Relaxed structures: P63/m Ba4Ta2O9(10-12) on P42/mnm MgF2(110)

1 cell of Ba4Ta2O9(10-12) on 6 of MgF2(110), with [1-210] along [001]; the film is strained by −0.2% and −0.3% in the plane and +0.3% along its normal. The learned potential PET-MAD placed the film on the substrate, for up to three pairs of terminations. DFT then relaxed up to 6 Å on each side of the interface, with the rest of the substrate held and the rest of the film rigid, and the same atoms of each slab alone.

The interface (40 Ba, 144 F, 72 Mg, 90 O and 20 Ta atoms), relaxed in r2SCAN+rVV10:
366
Lattice="6.0533 0 0 0 19.4582 0 0 0 56" pbc="T T F"
F 3.024 0.006 6.857
F 6.051 0.006 6.857
F 3.024 6.492 6.857
F 6.051 6.492 6.857
F 3.024 12.978 6.857
F 6.051 12.978 6.857
Mg 1.512 0.001 8.008
Mg 4.538 0.001 8.008
F 1.515 4.469 8.044
F 4.542 4.469 8.044
Mg 1.512 6.487 8.008
Mg 4.538 6.487 8.008
F 1.515 10.955 8.044
F 4.542 10.955 8.044
Mg 1.512 12.973 8.008
Mg 4.538 12.973 8.008
F 1.515 17.441 8.044
F 4.542 17.441 8.044
F 1.515 2.018 8.056
F 4.542 2.018 8.056
F 1.515 8.504 8.056
F 4.542 8.504 8.056
F 1.515 14.99 8.056
F 4.542 14.99 8.056
Mg 0.002 3.244 8.263
Mg 3.028 3.244 8.263
Mg 0.002 9.73 8.263
Mg 3.028 9.73 8.263
Mg 0.002 16.216 8.263
Mg 3.028 16.216 8.263
F 3.025 6.482 9.414
F 6.051 6.482 9.414
F 3.025 12.968 9.414
F 6.051 12.968 9.414
F 3.025 19.454 9.414
F 6.051 19.454 9.414
F 0 3.248 10.17
F 3.027 3.248 10.17
F 0 9.734 10.17
F 3.027 9.734 10.17
F 0 16.22 10.17
F 3.027 16.22 10.17
Mg 0 0 11.387
Mg 3.027 0 11.387
F 1.514 1.288 11.42
F 4.54 1.288 11.42
F 1.514 5.201 11.425
F 4.541 5.201 11.425
Mg 0 6.486 11.387
Mg 3.027 6.486 11.387
F 1.514 7.774 11.42
F 4.54 7.774 11.42
F 1.514 11.687 11.425
F 4.541 11.687 11.425
Mg 0 12.973 11.387
Mg 3.027 12.973 11.387
F 1.514 14.26 11.42
F 4.54 14.26 11.42
F 1.514 18.173 11.425
F 4.541 18.173 11.425
Mg 1.513 3.245 11.467
Mg 4.54 3.245 11.467
Mg 1.513 9.731 11.467
Mg 4.54 9.731 11.467
Mg 1.513 16.217 11.467
Mg 4.54 16.217 11.467
F 0 3.243 12.718
F 3.027 3.243 12.718
F 0 9.729 12.718
F 3.027 9.729 12.718
F 0 16.215 12.718
F 3.027 16.215 12.718
F 0 0 13.401
F 3.027 0 13.401
F 0 6.486 13.401
F 3.027 6.486 13.401
F 0 12.972 13.401
F 3.027 12.972 13.401
Mg 1.513 0 14.681
Mg 4.54 0 14.681
F 1.513 1.963 14.681
F 4.54 1.963 14.681
Mg 0 3.243 14.681
Mg 3.027 3.243 14.681
F 1.513 4.523 14.681
F 4.54 4.523 14.681
Mg 1.513 6.486 14.681
Mg 4.54 6.486 14.681
F 1.513 8.45 14.681
F 4.54 8.45 14.681
Mg 0 9.729 14.681
Mg 3.027 9.729 14.681
F 1.513 11.009 14.681
F 4.54 11.009 14.681
Mg 1.513 12.972 14.681
Mg 4.54 12.972 14.681
F 1.513 14.935 14.681
F 4.54 14.935 14.681
Mg 0 16.215 14.681
Mg 3.027 16.215 14.681
F 1.513 17.495 14.681
F 4.54 17.495 14.681
F 0 0 15.961
F 3.027 0 15.961
F 0 6.486 15.961
F 3.027 6.486 15.961
F 0 12.972 15.961
F 3.027 12.972 15.961
F 0 3.243 16.645
F 3.027 3.243 16.645
F 0 9.729 16.645
F 3.027 9.729 16.645
F 0 16.215 16.645
F 3.027 16.215 16.645
Mg 0 0 17.924
Mg 3.027 0 17.924
F 1.513 1.28 17.924
F 4.54 1.28 17.924
Mg 1.513 3.243 17.924
Mg 4.54 3.243 17.924
F 1.513 5.206 17.924
F 4.54 5.206 17.924
Mg 0 6.486 17.924
Mg 3.027 6.486 17.924
F 1.513 7.766 17.924
F 4.54 7.766 17.924
Mg 1.513 9.729 17.924
Mg 4.54 9.729 17.924
F 1.513 11.693 17.924
F 4.54 11.693 17.924
Mg 0 12.972 17.924
Mg 3.027 12.972 17.924
F 1.513 14.252 17.924
F 4.54 14.252 17.924
Mg 1.513 16.215 17.924
Mg 4.54 16.215 17.924
F 1.513 18.179 17.924
F 4.54 18.179 17.924
F 0 3.243 19.204
F 3.027 3.243 19.204
F 0 9.729 19.204
F 3.027 9.729 19.204
F 0 16.215 19.204
F 3.027 16.215 19.204
F 0 0 19.887
F 3.027 0 19.887
F 0 6.486 19.887
F 3.027 6.486 19.887
F 0 12.972 19.887
F 3.027 12.972 19.887
F 1.517 4.524 21.139
Mg 1.516 6.484 21.139
Mg 4.532 6.489 21.136
Mg 1.516 19.436 21.111
Mg 4.541 19.44 21.123
F 1.519 1.944 21.17
F 4.543 1.952 21.208
Mg 0.014 3.24 21.172
Mg 3.021 3.242 21.175
F 4.543 4.518 21.177
F 1.51 8.422 21.15
F 4.533 8.433 21.194
Mg 0.007 9.735 21.195
Mg 3.01 9.736 21.197
F 1.508 11 21.156
F 4.535 10.987 21.198
Mg 1.515 12.967 21.215
Mg 4.534 12.967 21.205
F 1.512 14.946 21.248
F 4.542 14.949 21.249
F 1.517 17.498 21.151
F 4.539 17.502 21.162
Mg 0.002 16.215 21.257
Mg 3.027 16.211 21.259
F 6.042 6.446 22.428
F 0.016 19.41 22.408
F 3.019 19.424 22.417
F 3.026 6.437 22.466
F 3.03 12.935 22.478
F 6.043 12.929 22.466
F 0.054 3.264 23.131
F 3.006 3.279 23.141
F 0.037 9.63 23.16
F 2.96 9.636 23.161
F 0.003 16.464 23.267
F 3.031 16.456 23.265
F 1.507 14.358 24.233
F 4.58 1.2 24.308
Mg 4.569 3.157 24.323
Mg 0.003 6.466 24.322
Mg 4.522 9.673 24.341
F 4.529 14.346 24.257
Mg 0.022 19.403 24.293
Mg 3.034 19.448 24.306
F 1.508 1.231 24.445
F 1.474 5.181 24.427
Mg 2.973 6.438 24.398
F 1.51 11.727 24.443
F 4.518 7.622 24.503
F 4.516 11.688 24.503
Mg 3.009 13.089 24.527
Mg 6.049 13.072 24.467
Mg 1.545 3.225 24.637
F 1.487 7.673 24.625
Mg 4.544 16.245 24.645
F 4.536 5.184 24.687
Mg 1.496 9.79 24.707
Mg 1.522 16.235 24.676
F 1.538 18.281 24.737
F 4.541 18.293 24.745
F 3.171 2.943 25.64
F 5.975 3.091 25.659
F 3.14 9.531 25.701
F 5.901 9.577 25.697
F 3.048 16.329 25.899
F 6.046 16.352 25.894
O 0 13.34 26.396
O 2.978 13.354 26.487
O 2.032 5.007 27.223
Ba 4.479 11.255 27.308
O 1.562 11.153 27.424
Ba 4.529 4.228 27.56
Ta 1.433 13.188 27.607
O 1.476 14.889 28.5
Ba 4.431 14.634 28.58
O 0.315 3.032 28.936
Ba 4.413 7.787 28.936
Ba 1.477 17.372 28.93
Ta 1.548 4.737 29.002
O 0.025 12.578 29.003
O 6.035 5.792 29.119
O 5.882 9.763 29.216
O 2.797 12.505 29.216
O 2.974 3.1 29.309
Ta 1.399 10.786 29.352
O 1.765 0.509 29.555
Ba 4.361 0.894 29.558
O 2.876 5.897 29.73
O 2.769 9.559 29.732
O 3.464 16.709 30.295
Ta 1.427 2.164 30.49
Ba 4.494 11.365 30.989
O 0.155 16.935 31.021
O 1.258 4.168 31.115
O 1.068 11.4 31.114
Ba 1.487 14.053 31.225
O 5.837 1.709 31.324
Ba 4.574 4.521 31.323
O 4.791 14.437 31.402
O 4.917 7.517 31.527
Ba 1.525 7.208 31.571
O 2.67 1.92 31.896
Ta 4.558 16.435 31.852
O 3.317 12.612 32.922
O 4.141 18.016 32.855
O 3.093 15.462 33.132
Ba 1.522 17.769 33.139
O 3.378 5.866 33.321
O 2.914 8.601 33.33
Ba 4.552 1.064 33.435
Ta 4.553 7.657 33.382
Ba 1.524 10.794 33.437
O 0.126 12.978 33.538
Ta 4.545 13.929 33.491
O 5.718 15.724 33.556
Ba 1.524 3.816 33.727
O 6.003 6.128 33.745
O 5.78 8.978 33.943
O 4.951 3.571 34.013
O 0.315 19.367 34.89
Ta 4.542 5.145 34.971
Ba 1.518 14.495 35.211
O 4.132 14.05 35.334
O 3.157 0.281 35.498
O 4.265 7.211 35.467
Ba 1.518 7.342 35.652
Ba 4.554 17.072 35.655
O 2.909 4.686 35.811
O 1.81 17.21 35.85
O 1.937 10.359 35.978
Ba 4.552 9.923 36.097
Ta 1.529 19.27 36.34
O 5.751 5.036 36.424
O 1.115 1.387 37.295
O 0.29 15.441 37.362
Ba 4.549 1.14 37.579
O 0.067 18.291 37.572
O 0.351 8.695 37.761
Ta 1.526 10.486 37.822
O 5.941 11.43 37.771
Ba 1.526 3.893 37.875
Ba 4.55 13.623 37.877
Ta 1.518 16.758 37.931
O 3.152 15.807 37.978
O 2.692 18.553 37.996
Ba 4.55 6.645 38.168
O 2.976 8.957 38.185
O 2.754 11.807 38.383
O 1.925 6.4 38.453
O 3.342 2.738 39.33
Ta 1.516 7.974 39.412
Ba 4.545 17.324 39.651
O 1.106 16.879 39.774
O 0.131 3.11 39.938
O 1.238 10.041 39.907
Ba 1.527 0.443 40.096
Ba 4.544 10.171 40.092
O 4.837 0.581 40.291
O 5.936 7.516 40.251
O 4.963 13.189 40.418
Ba 1.525 12.753 40.538
Ta 4.556 2.641 40.78
O 2.724 7.865 40.864
O 4.141 4.216 41.736
O 3.317 18.27 41.803
O 3.093 1.662 42.012
Ba 1.522 3.97 42.02
O 3.378 11.524 42.202
O 2.914 14.259 42.211
Ba 4.552 6.722 42.316
Ta 4.553 13.315 42.262
Ba 1.524 16.452 42.318
Ta 4.545 0.129 42.371
O 5.718 1.924 42.436
O 0.126 18.636 42.419
Ba 1.524 9.474 42.608
O 6.003 11.787 42.626
O 5.78 14.637 42.823
O 4.951 9.229 42.893
Ta 4.53 10.825 43.871
O 6.024 5.964 44.141
O 4.196 0.2 44.246
Ba 1.519 0.503 44.203
O 2.822 6.574 44.211
O 4.3 12.776 44.338
Ba 4.603 3.417 44.532
Ba 1.579 13.453 44.541
O 1.82 3.858 44.631
O 2.935 10.158 44.715
O 2.101 16.294 44.718
Ba 4.705 16.182 44.906
Ta 1.488 5.83 45.329
O 5.561 10.382 45.441
Ba 4.614 7.647 45.672
O 0.419 1.886 46.035
O 1.03 7.451 46.276
O 0.467 17.925 46.304
O 0.063 4.683 46.483
O 0.316 14.97 46.48
Ta 1.746 16.565 46.593
O 3.047 14.749 46.693
O 3.276 2.394 46.838
Ta 1.527 3.231 46.784
O 2.698 5.09 46.777
Ba 1.556 9.948 46.754
Ba 4.689 0.18 46.865
O 1.506 12.394 46.965
Ba 4.584 12.67 47.036
O 3.377 17.487 46.966
Ta 1.555 13.976 48.121
Ba 4.591 4.089 48.302
O 0.964 3.146 48.537
O 1.581 15.974 48.515
Ba 4.454 15.686 48.823
O 5.99 13.637 48.972
O 3.017 13.528 49.147

The strained slab of P63/m Ba4Ta2O9(10-12) alone (40 Ba, 90 O and 20 Ta atoms), relaxed in r2SCAN+rVV10:
150
Lattice="6.0533 0 0 0 19.4582 0 0 0 35.84" pbc="T T F"
O 0 13.656 6.627
O 3.063 13.56 6.801
Ba 4.577 11.493 6.993
O 2.18 4.726 7.298
O 1.464 11.22 7.269
Ba 4.541 3.638 7.489
Ta 1.451 13.218 7.667
O 5.714 9.695 8.812
Ba 4.465 14.505 8.782
O 1.512 14.799 8.828
O 0.416 2.677 8.936
Ba 4.38 7.526 8.879
Ta 1.556 4.543 9.029
O 5.835 5.343 8.951
Ba 1.466 17.262 9.013
O 6.048 12.437 9.097
Ta 1.289 10.627 9.185
O 3.011 3.105 9.319
O 2.724 12.22 9.308
O 2.012 0.304 9.455
O 2.575 9.274 9.468
O 2.618 5.886 9.847
Ba 4.454 0.061 10.128
O 3.539 16.837 10.319
Ta 1.545 1.914 10.43
Ba 4.382 10.953 10.904
O 1.2 3.865 11.139
O 0.931 10.869 11.061
O 0.111 17.067 11.069
Ba 1.453 13.776 11.247
Ba 4.49 4.378 11.275
O 4.805 14.463 11.438
O 0.21 1.156 11.524
Ba 1.501 7.388 11.55
O 4.887 7.603 11.518
O 3.054 1.761 11.619
Ta 4.563 16.415 11.911
O 3.316 12.616 12.939
O 4.14 18.019 12.872
O 3.092 15.466 13.149
Ba 1.521 17.773 13.156
O 3.377 5.87 13.338
O 2.913 8.605 13.348
Ta 4.551 7.66 13.399
Ba 4.551 1.068 13.452
Ba 1.522 10.797 13.454
Ta 4.544 13.932 13.508
O 0.124 12.982 13.555
O 5.717 15.727 13.573
Ba 1.522 3.819 13.745
O 6.001 6.132 13.762
O 4.95 3.575 14.03
O 5.779 8.982 13.96
O 0.313 19.371 14.907
Ta 4.541 5.148 14.989
Ba 1.517 14.498 15.229
O 4.131 14.053 15.351
O 3.156 0.284 15.515
O 4.263 7.215 15.484
Ba 1.516 7.346 15.669
Ba 4.552 17.076 15.672
O 2.907 4.69 15.828
O 1.809 17.214 15.868
O 1.935 10.363 15.995
Ba 4.55 9.927 16.115
O 5.749 5.04 16.441
Ta 1.528 19.274 16.357
O 1.113 1.39 17.313
O 0.289 15.445 17.38
Ba 4.548 1.144 17.597
O 0.065 18.295 17.589
O 0.35 8.699 17.779
Ta 1.525 10.49 17.839
O 5.939 11.434 17.788
Ba 1.524 3.897 17.893
Ba 4.549 13.627 17.895
Ta 1.517 16.762 17.948
O 3.151 15.811 17.996
O 2.69 18.557 18.014
Ba 4.549 6.649 18.185
O 2.974 8.961 18.203
O 2.752 11.811 18.4
O 1.923 6.404 18.47
O 3.34 2.742 19.347
Ta 1.514 7.977 19.429
Ba 4.543 17.328 19.669
O 1.104 16.883 19.791
O 1.237 10.044 19.924
O 0.129 3.114 19.955
Ba 1.526 0.447 20.113
Ba 4.543 10.175 20.11
O 4.835 0.585 20.308
O 5.934 7.519 20.269
O 4.962 13.192 20.436
Ba 1.524 12.756 20.555
Ta 4.554 2.645 20.797
O 2.723 7.869 20.881
O 4.14 4.22 21.753
O 3.316 18.274 21.82
O 3.092 1.666 22.03
Ba 1.521 3.973 22.037
O 3.377 11.528 22.219
O 2.913 14.263 22.228
Ba 4.551 6.726 22.333
Ta 4.551 13.319 22.28
Ba 1.522 16.456 22.335
Ta 4.544 0.133 22.389
O 0.124 18.64 22.436
O 5.717 1.928 22.454
Ba 1.522 9.478 22.625
O 6.001 11.79 22.643
O 5.779 14.64 22.841
O 4.95 9.233 22.911
Ta 4.528 10.829 23.888
Ba 1.518 0.507 24.22
O 6.022 5.967 24.158
O 2.82 6.578 24.229
O 4.195 0.204 24.264
O 4.298 12.78 24.356
Ba 4.602 3.421 24.549
O 1.818 3.862 24.648
Ba 1.578 13.456 24.558
O 2.934 10.162 24.733
O 2.099 16.298 24.735
Ba 4.703 16.186 24.923
Ta 1.486 5.834 25.347
O 5.56 10.385 25.458
Ba 4.612 7.651 25.689
O 0.417 1.889 26.052
O 1.028 7.455 26.293
O 0.465 17.929 26.322
O 0.061 4.686 26.5
O 0.315 14.974 26.497
Ta 1.745 16.569 26.61
O 3.046 14.753 26.71
Ta 1.526 3.234 26.801
O 2.696 5.094 26.794
Ba 1.554 9.952 26.772
Ba 4.688 0.184 26.883
O 3.274 2.398 26.856
O 1.504 12.397 26.982
O 3.376 17.491 26.984
Ba 4.582 12.673 27.053
Ta 1.554 13.979 28.139
Ba 4.589 4.093 28.319
O 1.579 15.977 28.532
O 0.962 3.15 28.554
Ba 4.452 15.69 28.84
O 5.989 13.64 28.989
O 3.016 13.532 29.164
